Relaxed structures from a DFT study of Mn on Rh's site at the 1/2⟨110⟩ edge dislocation in Rh (Fm-3m)

They can include metastable forms and reference structures, such as a clean host or a free molecule. Learned potentials proposed many of the starting structures, and made any amorphous part.

The defect in the dipole's cell (MnRh743, net moment 1.8 μB), relaxed in PBEsol with the first 504 atoms held:
744
Lattice="41.6992 0 0 0.0692 26.1953 2.3156 0 0 9.2623" pbc="T T T"
Rh 36.153 1.019 0.745
Rh 14 1.176 0.719
Rh 38.925 1.153 0.724
Rh 0.006 1.285 0.7
Rh 11.214 1.309 0.691
Rh 2.791 1.379 0.671
Rh 5.601 1.407 0.656
Rh 8.422 1.389 0.664
Rh 22.491 7.32 0.716
Rh 25.157 7.276 0.715
Rh 27.825 7.275 0.715
Rh 30.493 7.317 0.715
Rh 19.832 7.403 0.717
Rh 33.156 7.396 0.716
Rh 17.188 7.516 0.725
Rh 35.806 7.503 0.72
Rh 38.43 7.634 0.739
Rh 27.861 0.737 0.801
Rh 30.628 0.792 0.788
Rh 33.389 0.894 0.767
Rh 14.578 7.658 0.751
Rh 12.017 7.824 0.811
Rh 41.007 7.792 0.788
Rh 1.848 7.905 0.868
Rh 4.384 7.889 0.949
Rh 9.481 7.899 0.9
Rh 6.939 7.875 0.963
Rh 7.033 3.547 1.344
Rh 12.718 3.399 1.441
Rh 1.308 3.503 1.411
Rh 9.903 3.521 1.391
Rh 4.162 3.551 1.354
Rh 23.738 2.932 1.529
Rh 26.478 2.904 1.532
Rh 29.216 2.93 1.529
Rh 20.998 3.008 1.517
Rh 31.953 3.004 1.519
Rh 18.252 3.119 1.499
Rh 34.696 3.109 1.502
Rh 37.447 3.234 1.481
Rh 15.493 3.253 1.474
Rh 40.213 3.371 1.452
Rh 29.138 9.481 1.477
Rh 31.776 9.541 1.483
Rh 34.407 9.638 1.492
Rh 37.022 9.764 1.509
Rh 13.395 9.936 1.548
Rh 39.62 9.91 1.537
Rh 34.248 16.243 1.51
Rh 36.844 16.389 1.54
Rh 0.509 10.043 1.577
Rh 3.093 10.103 1.615
Rh 5.663 10.103 1.632
Rh 8.229 10.099 1.623
Rh 10.809 10.058 1.59
Rh 39.457 16.518 1.558
Rh 0.388 16.619 1.567
Rh 3.026 16.684 1.574
Rh 5.665 16.708 1.577
Rh 8.304 16.691 1.575
Rh 5.607 5.671 1.94
Rh 2.731 5.662 2.002
Rh 8.459 5.662 1.965
Rh 11.401 5.601 2.108
Rh 16.992 5.339 2.244
Rh 35.967 5.327 2.25
Rh 14.24 5.472 2.208
Rh 38.702 5.452 2.223
Rh 41.498 5.583 2.156
Rh 30.432 11.698 2.241
Rh 7.062 25.436 2.25
Rh 22.426 5.138 2.272
Rh 25.132 5.09 2.277
Rh 27.836 5.09 2.277
Rh 30.541 5.136 2.273
Rh 19.714 5.225 2.262
Rh 33.25 5.219 2.264
Rh 33.052 11.78 2.257
Rh 35.662 11.901 2.276
Rh 38.263 12.043 2.299
Rh 12.157 12.201 2.336
Rh 40.862 12.181 2.328
Rh 32.866 18.359 2.256
Rh 35.438 18.519 2.309
Rh 38.056 18.652 2.33
Rh 1.667 18.846 2.336
Rh 40.704 18.763 2.335
Rh 4.334 18.893 2.336
Rh 7.002 18.897 2.336
Rh 9.669 18.858 2.336
Rh 34.92 25 2.33
Rh 37.693 25.135 2.309
Rh 12.598 25.284 2.283
Rh 40.458 25.262 2.287
Rh 1.52 25.368 2.266
Rh 4.286 25.429 2.251
Rh 9.834 25.385 2.261
Rh 1.765 12.274 2.36
Rh 4.365 12.309 2.383
Rh 6.959 12.308 2.386
Rh 9.555 12.281 2.368
Rh 32.139 24.871 2.355
Rh 15.391 1.105 3.046
Rh 37.538 1.086 3.05
Rh 12.607 1.247 3.021
Rh 40.314 1.221 3.028
Rh 1.398 1.339 3
Rh 4.191 1.401 2.976
Rh 7.014 1.404 2.972
Rh 9.82 1.358 2.991
Rh 23.824 7.293 3.031
Rh 26.491 7.27 3.03
Rh 29.16 7.291 3.031
Rh 21.16 7.357 3.032
Rh 31.826 7.352 3.031
Rh 34.484 7.447 3.033
Rh 18.507 7.456 3.035
Rh 15.878 7.583 3.05
Rh 37.122 7.566 3.042
Rh 31.704 13.924 3.019
Rh 34.305 14.039 3.05
Rh 29.246 0.758 3.112
Rh 32.009 0.839 3.093
Rh 34.77 0.955 3.071
Rh 13.291 7.742 3.093
Rh 39.725 7.71 3.074
Rh 0.58 7.864 3.14
Rh 36.904 14.182 3.078
Rh 39.507 14.319 3.099
Rh 0.423 14.427 3.116
Rh 10.9 14.44 3.12
Rh 3.044 14.491 3.131
Rh 5.663 14.512 3.139
Rh 8.281 14.496 3.134
Rh 36.52 20.767 3.131
Rh 39.245 20.887 3.111
Rh 0.26 20.987 3.099
Rh 2.967 21.057 3.092
Rh 5.671 21.086 3.089
Rh 8.376 21.067 3.091
Rh 3.115 7.908 3.229
Rh 10.748 7.88 3.169
Rh 33.753 20.635 3.176
Rh 5.66 7.875 3.282
Rh 8.213 7.888 3.255
Rh 2.727 3.541 3.696
Rh 5.598 3.55 3.658
Rh 8.47 3.543 3.677
Rh 11.318 3.47 3.736
Rh 25.108 2.911 3.847
Rh 27.847 2.91 3.847
Rh 22.369 2.965 3.84
Rh 30.584 2.962 3.841
Rh 19.627 3.06 3.824
Rh 33.324 3.054 3.827
Rh 16.875 3.184 3.803
Rh 36.07 3.17 3.808
Rh 14.108 3.325 3.774
Rh 38.828 3.302 3.783
Rh 41.604 3.441 3.75
Rh 27.818 9.467 3.79
Rh 30.457 9.506 3.795
Rh 33.093 9.586 3.803
Rh 35.717 9.698 3.815
Rh 38.323 9.835 3.837
Rh 14.689 9.859 3.846
Rh 32.954 16.171 3.806
Rh 35.545 16.317 3.842
Rh 1.567 23.199 3.843
Rh 9.782 23.215 3.841
Rh 4.304 23.256 3.836
Rh 7.043 23.263 3.835
Rh 12.102 10.006 3.884
Rh 40.914 9.983 3.872
Rh 1.802 10.084 3.913
Rh 4.38 10.106 3.942
Rh 6.945 10.101 3.946
Rh 9.517 10.087 3.924
Rh 38.149 16.457 3.866
Rh 40.77 16.573 3.879
Rh 1.706 16.656 3.886
Rh 4.346 16.701 3.892
Rh 6.985 16.704 3.892
Rh 9.623 16.667 3.887
Rh 32.239 22.713 3.938
Rh 35.018 22.852 3.903
Rh 37.778 22.985 3.877
Rh 40.526 23.104 3.858
Rh 9.921 5.642 4.338
Rh 4.181 5.672 4.271
Rh 7.027 5.668 4.258
Rh 1.252 5.631 4.398
Rh 15.623 5.404 4.545
Rh 12.839 5.542 4.488
Rh 40.089 5.519 4.515
Rh 23.779 5.109 4.591
Rh 26.484 5.084 4.593
Rh 29.188 5.107 4.591
Rh 21.071 5.178 4.583
Rh 31.895 5.173 4.585
Rh 18.355 5.279 4.57
Rh 34.607 5.27 4.573
Rh 37.33 5.388 4.554
Rh 31.743 11.733 4.564
Rh 34.359 11.836 4.581
Rh 36.964 11.971 4.602
Rh 39.562 12.115 4.629
Rh 34.145 18.441 4.602
Rh 36.742 18.589 4.638
Rh 39.378 18.711 4.65
Rh 36.308 25.068 4.635
Rh 39.076 25.2 4.614
Rh 0.14 25.319 4.592
Rh 11.216 25.34 4.587
Rh 2.901 25.405 4.573
Rh 5.673 25.44 4.565
Rh 8.449 25.417 4.569
Rh 0.464 12.235 4.659
Rh 10.856 12.248 4.668
Rh 3.066 12.298 4.689
Rh 5.662 12.311 4.703
Rh 8.256 12.3 4.695
Rh 0.334 18.808 4.651
Rh 3 18.874 4.652
Rh 5.669 18.9 4.652
Rh 8.336 18.883 4.652
Rh 30.748 24.82 4.686
Rh 33.53 24.933 4.658
Rh 0.006 1.285 5.331
Rh 11.214 1.309 5.322
Rh 2.791 1.379 5.302
Rh 5.601 1.407 5.287
Rh 8.422 1.389 5.295
Rh 22.491 7.32 5.347
Rh 25.157 7.276 5.346
Rh 27.825 7.275 5.346
Rh 30.493 7.317 5.347
Rh 19.832 7.403 5.348
Rh 33.156 7.396 5.347
Rh 27.861 0.737 5.432
Rh 30.628 0.792 5.419
Rh 33.389 0.894 5.398
Rh 36.153 1.019 5.376
Rh 14 1.176 5.35
Rh 38.925 1.153 5.355
Rh 17.188 7.516 5.356
Rh 35.806 7.503 5.351
Rh 38.43 7.634 5.37
Rh 14.578 7.658 5.382
Rh 12.017 7.824 5.443
Rh 41.007 7.792 5.419
Rh 33.005 13.975 5.351
Rh 35.604 14.11 5.38
Rh 38.204 14.253 5.405
Rh 40.813 14.378 5.423
Rh 1.733 14.465 5.44
Rh 9.59 14.474 5.443
Rh 37.885 20.829 5.435
Rh 40.603 20.94 5.42
Rh 1.614 21.026 5.41
Rh 9.729 21.04 5.409
Rh 4.32 21.077 5.406
Rh 7.023 21.083 5.405
Rh 1.848 7.905 5.5
Rh 9.481 7.899 5.531
Rh 4.354 14.506 5.452
Rh 6.972 14.509 5.454
Rh 32.336 20.574 5.542
Rh 35.145 20.702 5.464
Rh 4.384 7.889 5.58
Rh 6.939 7.875 5.594
Rh 1.308 3.503 6.042
Rh 7.033 3.547 5.975
Rh 9.903 3.521 6.022
Rh 4.162 3.551 5.985
Rh 20.998 3.008 6.148
Rh 18.252 3.119 6.13
Rh 34.696 3.109 6.133
Rh 37.447 3.234 6.112
Rh 15.493 3.252 6.105
Rh 12.718 3.399 6.072
Rh 40.213 3.371 6.083
Rh 29.138 9.481 6.108
Rh 31.776 9.541 6.114
Rh 34.407 9.638 6.123
Rh 37.022 9.764 6.14
Rh 34.248 16.243 6.141
Rh 5.673 23.266 6.15
Rh 23.738 2.932 6.16
Rh 26.478 2.904 6.163
Rh 29.216 2.93 6.161
Rh 31.953 3.004 6.15
Rh 13.395 9.936 6.179
Rh 39.62 9.91 6.169
Rh 0.509 10.043 6.208
Rh 3.093 10.103 6.246
Rh 10.809 10.058 6.221
Rh 36.844 16.389 6.171
Rh 39.457 16.518 6.189
Rh 0.388 16.619 6.198
Rh 3.026 16.684 6.205
Rh 5.665 16.708 6.208
Rh 8.304 16.691 6.206
Rh 33.633 22.782 6.235
Rh 36.4 22.92 6.205
Rh 39.153 23.047 6.183
Rh 0.198 23.155 6.166
Rh 2.935 23.233 6.154
Rh 8.413 23.245 6.153
Rh 11.152 23.174 6.163
Rh 5.663 10.103 6.263
Rh 8.229 10.099 6.254
Rh 2.731 5.662 6.633
Rh 5.607 5.671 6.571
Rh 8.459 5.662 6.597
Rh 11.401 5.601 6.739
Rh 14.24 5.472 6.839
Rh 41.498 5.583 6.787
Rh 22.426 5.138 6.903
Rh 25.132 5.09 6.908
Rh 27.836 5.09 6.908
Rh 30.541 5.136 6.904
Rh 19.714 5.225 6.893
Rh 33.25 5.219 6.895
Rh 16.992 5.339 6.875
Rh 35.967 5.327 6.881
Rh 38.702 5.452 6.854
Rh 30.432 11.698 6.872
Rh 33.052 11.78 6.888
Rh 35.662 11.901 6.907
Rh 38.263 12.043 6.93
Rh 32.866 18.359 6.887
Rh 35.438 18.519 6.94
Rh 37.693 25.135 6.94
Rh 12.598 25.284 6.914
Rh 40.458 25.262 6.919
Rh 1.52 25.368 6.897
Rh 4.286 25.429 6.883
Rh 7.062 25.436 6.881
Rh 9.834 25.385 6.892
Rh 12.157 12.201 6.967
Rh 40.862 12.181 6.959
Rh 1.765 12.274 6.991
Rh 4.365 12.309 7.014
Rh 6.959 12.308 7.017
Rh 9.555 12.281 6.999
Rh 38.056 18.652 6.961
Rh 1.667 18.846 6.967
Rh 40.704 18.763 6.967
Rh 4.334 18.893 6.967
Rh 7.002 18.897 6.967
Rh 9.669 18.858 6.967
Rh 32.139 24.871 6.986
Rh 34.92 25 6.961
Rh 1.398 1.339 7.631
Rh 4.191 1.401 7.607
Rh 7.014 1.404 7.603
Rh 9.82 1.358 7.622
Rh 31.704 13.924 7.65
Rh 29.246 0.758 7.742
Rh 32.009 0.839 7.724
Rh 34.77 0.955 7.702
Rh 15.391 1.105 7.677
Rh 37.538 1.086 7.681
Rh 12.607 1.247 7.652
Rh 40.314 1.221 7.659
Rh 23.824 7.293 7.662
Rh 26.491 7.27 7.661
Rh 29.16 7.291 7.662
Rh 21.16 7.357 7.663
Rh 31.826 7.352 7.662
Rh 34.484 7.447 7.663
Rh 18.507 7.456 7.666
Rh 15.878 7.583 7.681
Rh 37.122 7.566 7.673
Rh 13.291 7.742 7.723
Rh 39.725 7.71 7.705
Rh 34.305 14.039 7.682
Rh 36.904 14.182 7.709
Rh 39.507 14.319 7.73
Rh 0.423 14.427 7.747
Rh 39.245 20.887 7.742
Rh 0.26 20.987 7.73
Rh 2.967 21.057 7.723
Rh 5.671 21.086 7.721
Rh 8.376 21.067 7.722
Rh 0.58 7.864 7.771
Rh 10.748 7.88 7.8
Rh 10.9 14.44 7.751
Rh 3.044 14.491 7.762
Rh 5.663 14.512 7.77
Rh 8.281 14.496 7.765
Rh 33.753 20.635 7.808
Rh 36.52 20.767 7.763
Rh 3.115 7.909 7.86
Rh 5.66 7.875 7.913
Rh 8.213 7.888 7.885
Rh 2.727 3.541 8.327
Rh 5.598 3.55 8.288
Rh 8.47 3.543 8.308
Rh 16.874 3.183 8.434
Rh 36.07 3.17 8.439
Rh 14.108 3.325 8.405
Rh 38.828 3.302 8.414
Rh 41.604 3.441 8.381
Rh 11.318 3.469 8.366
Rh 27.818 9.467 8.421
Rh 30.457 9.506 8.426
Rh 33.093 9.586 8.434
Rh 35.717 9.698 8.446
Rh 32.954 16.171 8.437
Rh 25.108 2.911 8.478
Rh 27.847 2.91 8.478
Rh 22.369 2.965 8.471
Rh 30.584 2.962 8.472
Rh 19.627 3.06 8.455
Rh 33.324 3.054 8.457
Rh 38.323 9.835 8.468
Rh 14.689 9.859 8.477
Rh 12.102 10.006 8.515
Rh 40.914 9.983 8.503
Rh 1.802 10.084 8.544
Rh 35.545 16.317 8.473
Rh 38.149 16.457 8.497
Rh 40.77 16.573 8.51
Rh 1.706 16.656 8.517
Rh 4.346 16.701 8.523
Rh 6.985 16.704 8.523
Rh 9.623 16.667 8.518
Rh 35.018 22.852 8.534
Rh 37.778 22.985 8.508
Rh 40.526 23.104 8.489
Rh 1.567 23.199 8.474
Rh 9.782 23.215 8.472
Rh 4.304 23.256 8.467
Rh 7.043 23.263 8.466
Rh 4.38 10.106 8.573
Rh 6.945 10.101 8.577
Rh 9.517 10.087 8.555
Rh 32.239 22.713 8.569
Rh 4.181 5.672 8.902
Rh 7.027 5.668 8.889
Rh 1.251 5.631 9.029
Rh 9.921 5.642 8.969
Rh 12.839 5.542 9.119
Rh 40.089 5.519 9.145
Rh 23.779 5.109 9.221
Rh 26.484 5.084 9.224
Rh 29.188 5.107 9.222
Rh 21.071 5.178 9.214
Rh 31.895 5.173 9.216
Rh 18.355 5.279 9.201
Rh 34.607 5.27 9.204
Rh 15.623 5.404 9.176
Rh 37.33 5.388 9.185
Rh 31.743 11.733 9.195
Rh 34.359 11.836 9.212
Rh 36.964 11.971 9.233
Rh 34.145 18.441 9.233
Rh 39.076 25.2 9.245
Rh 0.14 25.319 9.223
Rh 11.216 25.34 9.218
Rh 2.901 25.405 9.204
Rh 5.673 25.44 9.196
Rh 8.449 25.417 9.2
Rh 39.562 12.115 9.259
Rh 0.464 12.235 9.29
Rh 10.856 12.248 9.299
Rh 3.066 12.298 9.32
Rh 5.662 12.311 9.334
Rh 8.256 12.3 9.326
Rh 36.742 18.589 9.269
Rh 39.378 18.711 9.28
Rh 0.334 18.808 9.282
Rh 3 18.874 9.282
Rh 5.669 18.9 9.283
Rh 8.336 18.883 9.282
Rh 30.748 24.82 9.317
Rh 33.53 24.933 9.288
Rh 36.308 25.068 9.266
Rh 33.005 13.975 9.982
Rh 35.604 14.11 10.011
Rh 38.204 14.253 10.035
Rh 1.614 21.026 10.041
Rh 9.729 21.04 10.04
Rh 4.32 21.078 10.036
Rh 7.023 21.083 10.036
Rh 40.813 14.378 10.054
Rh 1.733 14.465 10.071
Rh 4.354 14.506 10.083
Rh 6.972 14.509 10.085
Rh 9.59 14.474 10.074
Rh 35.145 20.702 10.095
Rh 37.885 20.829 10.066
Rh 40.603 20.94 10.051
Rh 32.336 20.574 10.173
Rh 36.4 22.92 10.836
Rh 39.153 23.047 10.813
Rh 0.198 23.155 10.796
Rh 2.935 23.233 10.785
Rh 8.413 23.245 10.784
Rh 11.152 23.174 10.794
Rh 5.673 23.266 10.781
Rh 33.633 22.782 10.866
Rh 16.783 1.031 0.742
Rh 25.084 0.737 0.801
Rh 22.314 0.793 0.79
Rh 19.55 0.9 0.766
Rh 23.932 16.082 1.425
Rh 29.074 16.067 1.431
Rh 21.224 9.548 1.483
Rh 23.86 9.485 1.476
Rh 26.498 9.464 1.473
Rh 18.597 9.648 1.495
Rh 15.987 9.782 1.515
Rh 21.356 16.138 1.452
Rh 31.659 16.116 1.468
Rh 18.775 16.25 1.508
Rh 16.182 16.407 1.539
Rh 13.57 16.536 1.558
Rh 10.941 16.634 1.568
Rh 22.671 18.286 2.116
Rh 25.221 18.303 2.08
Rh 27.784 18.286 2.093
Rh 22.576 11.704 2.239
Rh 25.194 11.666 2.227
Rh 27.811 11.663 2.228
Rh 30.326 18.262 2.17
Rh 19.958 11.787 2.257
Rh 17.351 11.915 2.278
Rh 14.754 12.065 2.305
Rh 20.15 18.346 2.257
Rh 17.595 18.531 2.309
Rh 14.978 18.67 2.332
Rh 12.331 18.78 2.335
Rh 18.152 25.006 2.328
Rh 15.369 25.152 2.306
Rh 23.723 24.785 2.385
Rh 26.543 24.766 2.397
Rh 29.354 24.785 2.383
Rh 20.935 24.871 2.357
Rh 21.311 13.928 3.019
Rh 23.91 13.879 2.985
Rh 26.505 13.863 2.976
Rh 29.101 13.87 2.989
Rh 18.713 14.048 3.049
Rh 26.473 0.731 3.118
Rh 20.933 0.841 3.094
Rh 23.698 0.759 3.112
Rh 18.167 0.964 3.07
Rh 16.117 14.2 3.079
Rh 13.514 14.339 3.101
Rh 16.532 20.782 3.134
Rh 13.8 20.906 3.111
Rh 11.085 21.004 3.098
Rh 19.315 20.638 3.184
Rh 22.212 20.532 3.332
Rh 30.873 20.531 3.305
Rh 25.119 20.506 3.419
Rh 27.958 20.499 3.414
Rh 25.222 16.075 3.731
Rh 27.789 16.067 3.735
Rh 22.541 9.511 3.795
Rh 25.179 9.469 3.789
Rh 19.909 9.593 3.804
Rh 17.289 9.712 3.819
Rh 22.649 16.094 3.754
Rh 30.367 16.08 3.763
Rh 20.067 16.175 3.805
Rh 17.48 16.331 3.842
Rh 14.878 16.475 3.867
Rh 12.257 16.589 3.879
Rh 20.828 22.712 3.941
Rh 18.042 22.86 3.904
Rh 15.276 23.003 3.877
Rh 12.524 23.124 3.856
Rh 23.668 22.629 3.999
Rh 26.542 22.623 4.026
Rh 29.41 22.626 3.993
Rh 23.957 18.287 4.418
Rh 26.509 18.3 4.39
Rh 29.059 18.266 4.441
Rh 23.885 11.68 4.547
Rh 26.503 11.66 4.542
Rh 29.121 11.676 4.549
Rh 21.422 18.295 4.52
Rh 31.595 18.294 4.531
Rh 21.266 11.742 4.562
Rh 18.652 11.846 4.582
Rh 16.051 11.989 4.606
Rh 13.456 12.139 4.636
Rh 18.881 18.448 4.606
Rh 16.29 18.604 4.641
Rh 13.656 18.729 4.649
Rh 16.758 25.082 4.633
Rh 13.983 25.221 4.61
Rh 11.001 18.823 4.651
Rh 22.326 24.819 4.69
Rh 25.128 24.769 4.709
Rh 27.952 24.768 4.708
Rh 19.541 24.938 4.658
Rh 22.611 13.898 5.316
Rh 25.209 13.867 5.293
Rh 27.802 13.863 5.296
Rh 30.402 13.89 5.318
Rh 25.084 0.738 5.433
Rh 22.314 0.794 5.42
Rh 19.551 0.899 5.397
Rh 16.781 1.033 5.374
Rh 20.01 13.982 5.352
Rh 17.414 14.126 5.381
Rh 14.817 14.273 5.407
Rh 12.208 14.395 5.426
Rh 15.162 20.847 5.437
Rh 12.441 20.959 5.42
Rh 17.91 20.714 5.471
Rh 20.735 20.576 5.559
Rh 23.677 20.507 5.71
Rh 26.532 20.501 5.741
Rh 29.398 20.505 5.694
Rh 26.505 16.072 6.047
Rh 21.224 9.548 6.114
Rh 23.86 9.485 6.107
Rh 26.498 9.465 6.105
Rh 18.597 9.649 6.126
Rh 15.988 9.785 6.147
Rh 21.36 16.122 6.095
Rh 23.94 16.073 6.057
Rh 29.076 16.067 6.062
Rh 31.66 16.116 6.1
Rh 18.777 16.254 6.144
Rh 16.185 16.407 6.174
Rh 13.571 16.536 6.19
Rh 10.941 16.634 6.199
Rh 19.433 22.785 6.239
Rh 16.657 22.934 6.206
Rh 13.899 23.067 6.181
Rh 25.102 22.624 6.336
Rh 27.974 22.62 6.332
Rh 22.239 22.654 6.285
Rh 30.833 22.655 6.278
Rh 25.227 18.298 6.712
Rh 27.787 18.288 6.723
Rh 22.692 18.259 6.778
Rh 30.327 18.263 6.801
Rh 22.575 11.705 6.87
Rh 25.193 11.669 6.859
Rh 27.811 11.664 6.86
Rh 19.959 11.786 6.888
Rh 17.352 11.918 6.91
Rh 14.754 12.066 6.936
Rh 20.181 18.361 6.914
Rh 17.606 18.533 6.943
Rh 15.369 25.153 6.937
Rh 14.981 18.67 6.961
Rh 12.333 18.78 6.966
Rh 23.722 24.786 7.017
Rh 26.54 24.765 7.027
Rh 29.354 24.785 7.014
Rh 20.933 24.871 6.989
Rh 18.149 25.009 6.961
Rh 21.311 13.937 7.649
Rh 23.911 13.875 7.618
Rh 26.504 13.865 7.609
Rh 29.101 13.871 7.62
Rh 26.473 0.73 7.749
Rh 20.933 0.841 7.725
Rh 23.697 0.759 7.744
Rh 18.168 0.963 7.7
Rh 18.709 14.041 7.679
Rh 16.116 14.202 7.711
Rh 13.514 14.339 7.732
Rh 13.801 20.906 7.742
Rh 11.085 21.004 7.729
Rh 19.305 20.641 7.815
Rh 16.532 20.782 7.766
Rh 30.874 20.531 7.935
Rh 22.218 20.499 7.974
Rh 27.954 20.5 8.046
Rh 25.112 20.504 8.051
Rh 22.541 9.512 8.426
Rh 25.179 9.47 8.421
Rh 19.909 9.593 8.436
Rh 22.636 16.112 8.393
Rh 25.215 16.082 8.364
Rh 27.786 16.068 8.366
Rh 30.365 16.081 8.395
Rh 20.072 16.182 8.439
Rh 17.289 9.712 8.45
Rh 17.485 16.335 8.474
Rh 14.88 16.475 8.497
Rh 12.258 16.589 8.51
Rh 18.044 22.86 8.538
Rh 15.277 23.003 8.508
Rh 12.525 23.124 8.487
Rh 23.665 22.629 8.633
Rh 29.41 22.625 8.624
Rh 20.835 22.701 8.574
Rh 26.538 22.623 8.655
Rh 26.502 18.301 9.023
Mn 21.423 18.296 9.149
Rh 23.91 18.298 9.059
Rh 29.052 18.267 9.072
Rh 21.266 11.745 9.195
Rh 23.884 11.681 9.179
Rh 26.502 11.661 9.173
Rh 29.121 11.676 9.181
Rh 18.653 11.846 9.215
Rh 16.051 11.988 9.237
Rh 31.591 18.294 9.162
Rh 18.934 18.449 9.236
Rh 13.983 25.221 9.241
Rh 13.456 12.138 9.267
Rh 16.298 18.605 9.271
Rh 13.663 18.729 9.281
Rh 11.005 18.823 9.282
Rh 22.326 24.819 9.32
Rh 25.128 24.77 9.34
Rh 27.952 24.767 9.338
Rh 19.544 24.935 9.288
Rh 16.758 25.082 9.264
Rh 22.61 13.901 9.946
Rh 25.206 13.871 9.925
Rh 27.801 13.864 9.927
Rh 30.401 13.89 9.949
Rh 20.011 13.986 9.98
Rh 17.415 14.125 10.01
Rh 14.817 14.273 10.038
Rh 12.208 14.395 10.057
Rh 17.912 20.711 10.101
Rh 15.165 20.847 10.068
Rh 12.443 20.958 10.05
Rh 20.748 20.532 10.18
Rh 23.685 20.521 10.344
Rh 29.4 20.505 10.324
Rh 26.535 20.501 10.372
Rh 26.502 16.075 10.676
Rh 16.658 22.933 10.836
Rh 13.899 23.066 10.812
Rh 22.233 22.652 10.914
Rh 30.833 22.656 10.909
Rh 19.433 22.783 10.867
Rh 25.111 22.627 10.968
Rh 27.975 22.62 10.962
